Relaxed crystal structures

YbNiIn4 (Cmcm), relaxed in r2SCAN:
{"group": "Cmcm", "cell": {"a": 4.403, "b": 16.583, "c": 7.194}, "sites": [["Yb", "4c", 0, 0.376, 0.25], ["Ni", "4c", 0, 0.7253, 0.25], ["In", "4a", 0, 0, 0], ["In", "4c", 0, 0.5716, 0.25], ["In", "8f", 0, 0.1873, 0.0461]]}

YNiH4 (Cmcm), relaxed in r2SCAN:
{"group": "Cmcm", "cell": {"a": 3.641, "b": 11.47, "c": 4.681}, "sites": [["Y", "4c", 0, 0.6332, 0.25], ["Ni", "4c", 0, 0.905, 0.25], ["H", "4a", 0, 0, 0], ["H", "4c", 0, 0.4151, 0.25], ["H", "8f", 0, 0.8085, 0.4997]]}

Co2NiBe3 (Cmcm), relaxed in r2SCAN:
{"group": "Cmcm", "cell": {"a": 3.638, "b": 10.908, "c": 5.152}, "sites": [["Ni", "4c", 0, 0.1673, 0.25], ["Co", "4c", 0, 0.5004, 0.25], ["Co", "4c", 0, 0.8321, 0.25], ["Be", "4a", 0, 0, 0], ["Be", "8f", 0, 0.3353, 0.002]]}

NiIr3Be2 (Cmcm), relaxed in r2SCAN:
{"group": "Cmcm", "cell": {"a": 4.025, "b": 12.05, "c": 5.666}, "sites": [["Ni", "4c", 0, 0.1666, 0.25], ["Be", "4c", 0, 0.4987, 0.25], ["Be", "4c", 0, 0.8323, 0.25], ["Ir", "4a", 0, 0, 0], ["Ir", "8f", 0, 0.3368, 0.0017]]}

NiPt3Be2 (Cmcm), relaxed in r2SCAN:
{"group": "Cmcm", "cell": {"a": 4.071, "b": 12.258, "c": 5.774}, "sites": [["Ni", "4c", 0, 0.168, 0.25], ["Be", "4c", 0, 0.5029, 0.25], ["Be", "4c", 0, 0.8267, 0.25], ["Pt", "4a", 0, 0, 0], ["Pt", "8f", 0, 0.3398, 0.0075]]}

Co2NiBe2B (Cmcm), relaxed in r2SCAN:
{"group": "Cmcm", "cell": {"a": 3.579, "b": 10.732, "c": 5.058}, "sites": [["Ni", "4c", 0, 0.1607, 0.25], ["Co", "4c", 0, 0.5009, 0.25], ["Co", "4c", 0, 0.8421, 0.25], ["B", "4a", 0, 0, 0], ["Be", "8f", 0, 0.3296, 0.0016]]}

Co2NiBeB2 (Cmcm), relaxed in r2SCAN:
{"group": "Cmcm", "cell": {"a": 3.559, "b": 10.64, "c": 4.987}, "sites": [["Ni", "4c", 0, 0.1722, 0.25], ["Co", "4c", 0, 0.5012, 0.25], ["Co", "4c", 0, 0.8209, 0.25], ["Be", "4a", 0, 0, 0], ["B", "8f", 0, 0.3448, 0.0074]]}

Co2NiBe2B (P-3m1), relaxed in r2SCAN:
{"group": "P-3m1", "cell": {"a": 3.566, "c": 4.397}, "sites": [["B", "1a", 0, 0, 0], ["Ni", "1b", 0, 0, 0.5], ["Co", "2d", "1/3", "2/3", 0.1561], ["Be", "2d", "1/3", "2/3", 0.6577]]}

Co2NiBe2B (Cmcm), relaxed in r2SCAN:
{"group": "Cmcm", "cell": {"a": 2.596, "b": 28.555, "c": 2.786}, "sites": [["B", "4c", 0, 0.482, 0.25], ["Co", "4c", 0, 0.0438, 0.25], ["Be", "4c", 0, 0.4075, 0.25], ["Ni", "4c", 0, 0.1357, 0.25], ["Be", "4c", 0, 0.3205, 0.25], ["Co", "4c", 0, 0.2254, 0.25]]}

Co2NiBe3 (P4/nmm), relaxed in r2SCAN:
{"group": "P4/nmm", "origin": 1, "cell": {"a": 3.634, "c": 7.746}, "sites": [["Co", "2c", 0, 0.5, -0.0003], ["Ni", "2c", 0, 0.5, 0.3335], ["Co", "2c", 0, 0.5, 0.667], ["Be", "2b", 0, 0, 0.5], ["Be", "4f", 0, 0, 0.1652]]}
